Relaxed surfaces of PdRh2Te6 (C2/m)

Miller indices refer to the conventional cell with roughly a = 20.6 Å, b = 4.0 Å, c = 5.3 Å, beta = 90.0°. A slab's termination, or an adsorbate's site, needn't be the most stable one. Unless it was free, the lattice is the bulk crystal's, which may come from another functional.

A (001) slab (3 Pd, 6 Rh and 18 Te atoms), relaxed in r2SCAN+rVV10:
27
Lattice="3.9798 0 0 -1.9899 10.3314 0 0 0 27.6985" pbc="T T F"
Te 0 2.375 7.161
Te 1.99 5.802 7.197
Te 0 9.176 7.178
Pd 0 0.038 8.544
Rh 1.99 3.488 8.534
Rh 0 6.935 8.592
Te 1.99 1.229 9.873
Te 0 4.618 9.871
Te 1.99 8.034 9.935
Te 0 2.434 12.471
Te 1.99 5.827 12.516
Te 0 9.214 12.499
Pd 0 0.078 13.849
Rh 1.99 3.524 13.833
Rh 0 6.963 13.866
Te 1.99 1.273 15.2
Te 0 4.659 15.183
Te 1.99 8.052 15.227
Te 0 2.453 17.763
Te 1.99 5.869 17.828
Te 0 9.258 17.826
Rh 1.99 3.552 19.106
Pd 0 0.117 19.154
Rh 0 6.999 19.165
Te 1.99 1.311 20.521
Te 0 4.685 20.501
Te 1.99 8.111 20.537

A (310) slab (3 Pd, 6 Rh and 18 Te atoms), relaxed in r2SCAN+rVV10:
27
Lattice="5.2977 0 0 -0.0756 11.9319 0 0 0 23.5923" pbc="T T F"
Te 3.634 3.889 7.359
Te 3.606 7.967 7.461
Te 3.593 11.889 7.507
Rh 5.054 1.953 8.426
Pd 5.006 5.931 8.388
Rh 4.988 9.922 8.477
Te 1.31 3.958 9.144
Te 1.176 7.927 9.353
Te 1.158 11.915 9.361
Te 3.88 1.951 10.723
Te 3.806 5.962 10.823
Te 3.824 9.926 10.76
Pd 5.222 3.967 11.796
Rh 5.203 7.95 11.797
Rh 5.165 11.916 11.796
Te 1.34 1.973 12.77
Te 1.246 9.941 12.833
Te 1.267 5.983 12.869
Te 3.971 0.007 14.239
Te 3.913 7.952 14.231
Te 3.836 3.977 14.448
Rh 0.083 9.945 15.116
Pd 0.14 2.003 15.205
Rh 0.093 5.981 15.167
Te 1.478 7.977 16.086
Te 1.465 11.899 16.132
Te 1.512 4.045 16.233

A (31-1) slab (4 Pd, 8 Rh and 24 Te atoms), relaxed in r2SCAN+rVV10:
36
Lattice="6.6261 0 0 2.98 11.3614 0 0 0 23.515" pbc="T T F"
Te 4.306 3.488 7.102
Te 3.111 7.189 7.064
Te 8.563 11.113 7.217
Pd 7.592 8.656 7.506
Rh 3.412 1.106 7.622
Te 1.084 2.417 7.606
Rh 2.167 4.854 7.608
Te 6.486 6.193 7.583
Te 5.3 10.043 7.562
Te 3.421 1.158 10.124
Te 2.187 4.89 10.107
Te 7.604 8.616 10.11
Rh 1.157 2.472 10.31
Rh 6.555 6.239 10.28
Pd 5.341 10.031 10.291
Te 0.076 0.064 10.531
Te 5.495 3.815 10.585
Te 4.262 7.555 10.575
Te 1.108 2.482 12.94
Te 6.502 6.223 12.93
Te 5.295 9.973 12.984
Pd 0.029 0.006 13.224
Rh 5.442 3.798 13.235
Rh 4.213 7.566 13.205
Te 4.393 1.422 13.405
Te 3.183 5.147 13.408
Te 8.575 8.88 13.391
Te 5.511 3.845 15.932
Rh 3.203 5.183 15.907
Te 4.286 7.62 15.909
Rh 8.584 8.931 15.893
Pd 4.405 1.381 16.009
Te 3.051 11.356 15.953
Te 6.414 10.286 16.298
Te 7.69 6.55 16.413
Te 2.259 2.848 16.451

A (201) slab (3 Pd, 6 Rh and 18 Te atoms), relaxed in r2SCAN+rVV10:
27
Lattice="3.9798 0 0 -1.9899 11.645 0 0 0 28.338" pbc="T T F"
Te 0 8.778 7.148
Rh 1.99 10.281 8.066
Te 1.99 5.637 8.75
Te 1.99 0.179 8.763
Pd 0 7.305 9.481
Te 1.99 8.911 10.186
Te 0 2.673 10.329
Rh 1.99 4.294 11.023
Te 0 5.866 11.745
Te 0 11.326 11.7
Rh 0 1.211 12.504
Te 1.99 2.836 13.233
Te 1.99 8.12 13.572
Pd 0 9.778 14.169
Te 1.99 11.436 14.766
Te 0 5.075 15.105
Rh 1.99 6.7 15.834
Te 1.99 2.046 16.593
Te 0 8.23 16.638
Rh 0 3.618 17.315
Te 1.99 5.239 18.009
Te 1.99 10.645 18.152
Pd 1.99 0.606 18.857
Te 0 2.274 19.588
Te 0 7.733 19.575
Rh 1.99 9.276 20.272
Te 0 10.778 21.19

A (100) slab (2 Pd, 4 Rh and 12 Te atoms), relaxed in r2SCAN+rVV10 with the first 10 atoms held:
18
Lattice="3.9798 0 0 0 5.2977 0 0 0 33.8308" pbc="T T F"
Rh 0 5.218 11.805
Te 1.99 3.856 12.924
Te 0 1.215 14.123
Rh 1.99 5.15 15.241
Te 0 3.782 16.33
Te 1.99 1.201 17.501
Pd 0 5.147 18.689
Te 1.99 3.794 19.876
Te 0 1.213 21.048
Rh 1.99 5.143 22.136
Te 0 1.419 7.41
Pd 1.99 0.058 8.463
Te 0 3.886 9.397
Te 1.99 1.327 10.859
Te 0 3.773 23.173
Te 1.99 1.113 24.612
Rh 0 4.922 25.473
Te 1.99 3.511 26.398

A (601) slab (4 Pd, 8 Rh and 24 Te atoms), relaxed in r2SCAN+rVV10:
36
Lattice="3.9798 0 0 -1.9899 19.0193 0 0 0 23.4977" pbc="T T F"
Te -0.002 8.569 7.123
Te 1.995 14.892 7.083
Te 1.989 2.081 7.397
Te -0.003 5.184 7.406
Rh 1.988 6.961 7.528
Rh -0.002 0.416 7.643
Te 1.994 11.467 7.643
Pd 0.005 13.255 7.6
Te -0.003 17.663 7.641
Te 1.991 6.863 10.035
Rh 0.001 5.123 10.097
Te 0.001 0.431 10.152
Te 0.003 13.189 10.219
Te 1.991 3.367 10.279
Rh 1.992 11.479 10.33
Pd 0 17.706 10.438
Te 0.002 9.722 10.531
Te 1.989 15.944 10.766
Te 0.001 5.069 12.732
Te 1.988 11.29 12.967
Pd 1.99 3.307 13.06
Rh -0.002 9.533 13.168
Te -0.001 17.645 13.219
Te -0.001 1.563 13.346
Te 1.987 7.824 13.279
Rh 1.989 15.89 13.4
Te -0.001 14.15 13.463
Rh 0.002 1.577 15.854
Te 1.993 3.35 15.857
Pd 1.985 7.758 15.898
Te -0.005 9.546 15.855
Rh 0.002 14.052 15.969
Te 1.992 15.829 16.091
Te 0.001 18.932 16.1
Te -0.006 6.121 16.415
Te 1.992 12.443 16.375

A (71-1) slab (5 Pd, 10 Rh and 30 Te atoms), relaxed in r2SCAN+rVV10 with the first 19 atoms held:
45
Lattice="6.6261 0 0 -1.8009 15.1577 0 0 0 26.5233" pbc="T T F"
Rh 4.178 6.989 11.117
Te -0.163 5.661 11.409
Te -1.687 14.208 11.508
Pd 0.59 12.829 11.846
Te 2.866 11.45 12.184
Te 3.143 4.84 12.283
Rh 5.428 3.512 12.575
Te 1.091 2.208 12.847
Te -0.501 10.622 13.013
Rh 1.788 9.317 13.286
Te 4.072 7.989 13.577
Te 4.349 1.379 13.676
Pd 0 0 14.015
Te 0.476 13.779 14.353
Te 0.753 7.169 14.452
Rh 3.037 5.841 14.744
Te 5.327 4.536 15.016
Te 3.734 12.95 15.182
Rh -0.603 11.645 15.454
Te 2.396 9.159 7.422
Te 0.493 6.948 7.523
Pd 4.797 8.116 7.699
Te 4.115 5.733 8.753
Rh -0.086 4.773 9.049
Te 2.095 3.339 9.131
Te 0.966 12.386 9.192
Pd 2.711 10.443 9.769
Te 5.045 9.207 10.018
Te 5.585 2.553 10.072
Rh 1.201 1.226 10.509
Te 1.596 14.931 10.509
Te 1.813 8.17 10.939
Te 1.707 10.344 15.686
Pd 4.237 2.352 16.14
Te 2.077 3.937 16.302
Te 6.475 0.901 16.554
Te 5.106 9.465 16.624
Rh 0.76 8.251 16.85
Te 3.235 0.16 17.298
Te 2.765 6.547 17.317
Rh 3.617 13.849 17.524
Te -0.65 12.724 17.878
Rh 5.239 10.504 18.909
Te 2.956 11.725 19.07
Te 1.005 9.525 19.18

A (71-1) slab (8 Pd, 16 Rh and 48 Te atoms), relaxed in r2SCAN+rVV10 with the first 19 atoms held:
72
Lattice="6.6261 0 0 -1.8009 15.1577 0 0 0 33.0296" pbc="T T F"
Te 0.476 13.779 14.353
Te 0.753 7.169 14.452
Rh 3.037 5.841 14.744
Te 5.327 4.536 15.016
Te 3.734 12.95 15.182
Rh -0.603 11.645 15.454
Te 1.682 10.318 15.746
Te 1.959 3.707 15.845
Pd 4.236 2.328 16.183
Te 6.512 0.949 16.522
Te 4.989 9.497 16.621
Rh 0.647 8.169 16.912
Te 2.936 6.864 17.185
Te 3.145 0.121 17.351
Rh 3.633 13.974 17.623
Te -0.709 12.646 17.915
Te -0.431 6.036 18.014
Pd 1.845 4.657 18.352
Te 4.122 3.278 18.69
Te 2.403 9.172 7.427
Te 0.5 6.971 7.533
Pd 4.816 8.166 7.721
Te 4.129 5.783 8.731
Rh -0.08 4.838 9.101
Te 2.093 3.402 9.197
Te 1.006 12.448 9.203
Pd 2.72 10.473 9.771
Te 5.587 2.604 10.073
Te 5.052 9.232 10.069
Rh 1.203 1.255 10.475
Te 1.596 14.952 10.497
Te 1.805 8.217 10.934
Rh 4.141 6.991 11.111
Te -0.191 5.747 11.472
Te 4.915 14.254 11.462
Pd 0.582 12.861 11.864
Te 2.868 11.468 12.192
Te 3.148 4.841 12.298
Rh 5.46 3.545 12.571
Te 1.091 2.214 12.83
Te -0.497 10.664 12.977
Rh 1.793 9.32 13.275
Te 4.068 7.982 13.578
Te 4.36 1.402 13.66
Pd 0 0.015 13.996
Te 2.588 11.837 18.814
Rh 4.874 10.486 19.092
Te 0.545 9.183 19.361
Te 0.761 2.476 19.512
Rh 3.031 1.14 19.804
Te 3.805 8.362 20.122
Te 3.529 14.946 20.084
Pd -0.567 6.975 20.521
Te 1.745 5.632 20.884
Te 0.177 14.145 20.975
Rh 2.489 12.835 21.218
Te 5 4.732 21.603
Te 4.762 11.494 21.553
Rh 0.667 3.489 21.948
Te 2.955 2.138 22.193
Pd 3.661 9.3 22.622
Te 1.491 10.893 22.716
Te 6.357 1.295 23.087
Te -0.732 7.861 23.06
Rh 1.997 0.06 23.359
Te 2.679 7.09 23.715
Te 2.164 13.469 23.816
Rh 4.852 5.626 23.969
Te 0.582 4.53 24.394
Rh -0.143 2.289 25.392
Te 4.205 3.522 25.542
Te 2.256 1.336 25.69

A (401) slab (6 Pd, 12 Rh and 36 Te atoms), relaxed in r2SCAN+rVV10:
54
Lattice="3.9798 0 0 0 29.7055 0 0 0 25.5702" pbc="T T F"
Te 0 24.486 7.179
Te 0 27.912 7.285
Pd 1.99 26.233 7.47
Te 1.99 0.929 8.191
Te 0 15.746 8.33
Rh 0 2.643 8.626
Rh 1.99 17.472 8.706
Te 1.99 4.306 8.774
Te 0 19.145 8.831
Te 0 7.322 9.446
Te 1.99 22.102 9.533
Te 0 10.726 9.78
Rh 0 23.898 9.786
Rh 1.99 9.027 9.859
Te 1.99 25.579 10.036
Pd 1.99 0.365 10.942
Te 1.99 13.266 10.935
Te 0 28.285 10.899
Pd 0 15.104 11.036
Te 0 2.112 11.079
Te 1.99 16.855 11.135
Te 1.99 4.949 11.855
Te 0 19.659 11.899
Rh 0 6.69 12.05
Rh 1.99 21.391 12.092
Te 1.99 8.41 12.299
Te 0 23.122 12.304
Te 0 10.992 13.272
Te 1.99 25.986 13.266
Rh 1.99 12.712 13.52
Rh 0 27.717 13.478
Te 0 14.454 13.715
Te 1.99 29.449 13.671
Te 0 2.547 14.435
Pd 1.99 4.299 14.535
Te 1.99 17.291 14.492
Te 0 6.137 14.635
Pd 0 19.037 14.628
Te 1.99 20.823 14.671
Te 0 23.53 15.534
Rh 0 10.376 15.711
Te 1.99 8.677 15.79
Rh 1.99 25.21 15.784
Te 0 27.006 16.038
Te 1.99 12.081 16.124
Te 1.99 0.258 16.739
Te 0 15.096 16.796
Rh 0 1.931 16.865
Rh 1.99 16.76 16.944
Te 1.99 3.657 17.24
Te 0 18.474 17.379
Pd 0 22.876 18.1
Te 1.99 21.197 18.285
Te 1.99 24.623 18.391

A (100) slab (2 Pd, 4 Rh and 12 Te atoms), relaxed in r2SCAN+rVV10:
18
Lattice="3.9798 0 0 0 5.2977 0 0 0 33.8032" pbc="T T F"
Te 0 1.518 7.354
Rh 1.99 0.116 8.324
Te 0 3.898 9.168
Te 1.99 1.312 10.583
Pd 0 5.29 11.728
Te 1.99 3.92 12.866
Te 0 1.324 14.159
Rh 1.99 5.219 15.17
Te 0 3.814 16.25
Te 1.99 1.106 17.553
Rh 0 4.998 18.633
Te 1.99 3.595 19.645
Te 0 1 20.937
Pd 1.99 4.927 22.075
Te 0 3.608 23.22
Te 1.99 1.022 24.635
Rh 0 4.804 25.479
Te 1.99 3.401 26.449

A (112) slab (5 Pd, 10 Rh and 30 Te atoms), relaxed in r2SCAN+rVV10:
45
Lattice="9.5615 0 0 1.6147 10.3967 0 0 0 27.2676" pbc="T T F"
Te 0.816 1.063 7.625
Te 10.437 7.496 8.001
Te 8.027 4.066 8.626
Rh 0.815 3.276 8.818
Pd 10.775 9.778 9.324
Te 6.685 0.479 9.369
Te 2.177 5.395 9.46
Rh 9.163 6.041 9.95
Te 6.781 7.202 10.036
Te 0.267 1.586 10.681
Rh 7.409 2.6 10.76
Te 4.989 3.678 10.878
Te 9.927 8.238 11.3
Te 3.463 0.177 11.53
Pd 7.525 9.41 11.45
Te 8.232 4.76 12.055
Rh 5.829 5.871 12.145
Te 3.415 6.973 12.166
Te 6.62 1.218 12.858
Rh 4.197 2.27 12.993
Te 1.796 3.431 13.063
Te 6.6 8.018 13.513
Pd 4.172 9.161 13.634
Te 1.744 10.303 13.755
Te 4.934 4.494 14.204
Rh 2.532 5.655 14.274
Te 9.672 6.706 14.41
Te 3.314 0.952 15.101
Rh 0.901 2.054 15.123
Te 8.059 3.164 15.212
Te 3.266 7.747 15.738
Pd 10.38 8.912 15.817
Te 7.979 10.083 15.967
Te 1.74 4.246 16.39
Rh 8.882 5.325 16.508
Te 6.462 6.339 16.587
Te 9.51 0.723 17.231
Rh 7.128 1.883 17.317
Te 4.553 2.53 17.808
Te 9.607 7.446 17.899
Pd 7.131 8.543 17.943
Rh 5.915 4.649 18.45
Te 8.264 3.859 18.641
Te 5.854 0.429 19.266
Te 5.914 6.861 19.642

A (11 1 1) slab (7 Pd, 14 Rh and 42 Te atoms), relaxed in r2SCAN+rVV10:
63
Lattice="6.6261 0 0 -0.1653 20.3619 0 0 0 25.6951" pbc="T T F"
Te 2.53 7.438 7.352
Rh 2.753 4.897 7.787
Te 2.994 2.325 7.899
Te 6.365 8.162 7.914
Te 6.21 13.338 7.982
Pd 6.37 10.747 8.177
Te 3.26 13.871 8.444
Te 3.108 18.997 8.359
Rh 3.216 16.45 8.688
Te 0.491 4.658 8.91
Te 0.236 19.821 8.909
Rh 0.629 2.057 9.089
Te 4.045 10.551 9.401
Pd 3.997 7.877 9.612
Te 1.019 16.359 9.944
Te 3.96 5.247 9.958
Te 4.85 1.818 10.147
Rh 1.024 13.732 10.18
Te 0.96 11.123 10.456
Rh 4.542 19.552 10.509
Te 4.406 16.928 10.857
Te 1.756 7.817 11.124
Pd 1.648 5.13 11.328
Te 1.543 2.448 11.436
Te 5.421 13.638 11.601
Rh 5.259 10.974 11.719
Te 5.16 8.334 11.954
Te 2.348 19.482 11.98
Rh 2.183 16.842 12.267
Te 2.11 14.182 12.525
Pd 5.96 2.336 12.848
Te 5.701 20.023 12.834
Te 6.054 5.011 12.861
Te 3.019 10.852 13.17
Rh 2.946 8.192 13.428
Te 2.78 5.551 13.715
Te -0.031 16.7 13.742
Rh 6.496 14.059 13.976
Te 6.334 11.395 14.094
Te 3.751 2.223 14.259
Pd 3.48 19.904 14.367
Te 3.373 17.217 14.571
Te 0.722 8.106 14.838
Rh 0.586 5.482 15.186
Te 4.168 13.911 15.239
Te 0.444 2.854 15.549
Rh 4.105 11.302 15.515
Te 1.168 19.787 15.737
Te 4.11 8.675 15.751
Pd 1.131 17.157 16.083
Te 1.084 14.482 16.294
Rh 4.665 2.615 16.606
Te 4.803 0.014 16.785
Te 4.892 5.213 16.786
Rh 1.913 8.584 17.007
Te 2.021 6.037 17.336
Te 1.868 11.163 17.251
Pd 5.385 14.286 17.518
Te 5.544 11.696 17.713
Te 2.3 2.347 17.796
Te 5.39 16.872 17.781
Rh 2.376 20.137 17.908
Te 2.599 17.595 18.343

A (113) slab (7 Pd, 14 Rh and 42 Te atoms), relaxed in r2SCAN+rVV10:
63
Lattice="10.5213 0 0 -2.2201 12.872 0 0 0 27.8617" pbc="T T F"
Te 1.206 0.186 7.721
Te 7.563 1.182 7.899
Te 3.8 3.131 8.173
Rh 3.385 0.767 8.823
Te 0.051 3.997 8.779
Pd 9.864 1.435 9.213
Te 6.693 5.067 9.297
Rh 5.918 2.559 9.63
Te 3.462 12.745 9.621
Te 2.972 6.429 9.841
Rh 2.265 3.896 10.208
Te -0.752 7.48 10.34
Te 1.618 1.378 10.599
Pd 8.999 4.925 10.724
Te 5.942 8.675 10.829
Te 8.196 2.397 11.043
Rh 5.233 6.153 11.249
Te 2.148 9.882 11.473
Te 4.509 3.624 11.586
Rh 1.44 7.331 11.826
Te -1.524 11.067 11.964
Te 0.772 4.808 12.174
Pd 8.221 8.49 12.298
Te 5.173 12.206 12.433
Te 7.448 5.948 12.642
Rh 4.449 9.685 12.793
Te 3.679 0.538 13.139
Te 3.718 7.162 13.163
Rh 0.663 10.882 13.465
Te -0.043 1.734 13.653
Te -0.023 8.347 13.77
Pd 7.472 12.06 13.931
Te 6.667 2.901 14.092
Te 6.686 9.513 14.208
Rh 5.98 0.366 14.397
Te 2.925 4.086 14.699
Te 2.964 10.709 14.723
Rh 2.195 1.563 15.068
Te -0.805 5.3 15.22
Te -0.75 11.914 15.429
Pd 8.944 2.758 15.564
Te 5.872 6.44 15.687
Te 8.168 0.181 15.898
Rh 5.204 3.917 16.036
Te 2.135 7.624 16.275
Te 4.496 1.366 16.389
Rh 1.41 5.095 16.613
Te 8.969 8.851 16.819
Te 0.702 2.573 17.033
Pd 8.165 6.323 17.137
Te 5.026 9.87 17.262
Te 7.396 3.767 17.522
Rh 4.379 7.352 17.654
Te 3.671 4.819 18.021
Rh 0.726 8.688 18.232
Te 0.961 11.375 18.241
Te -0.05 6.181 18.565
Pd 7.301 9.812 18.649
Rh 3.258 10.481 19.039
Te 6.593 7.251 19.083
Te 2.844 8.116 19.688
Te -0.919 10.065 19.962
Te 5.438 11.062 20.141
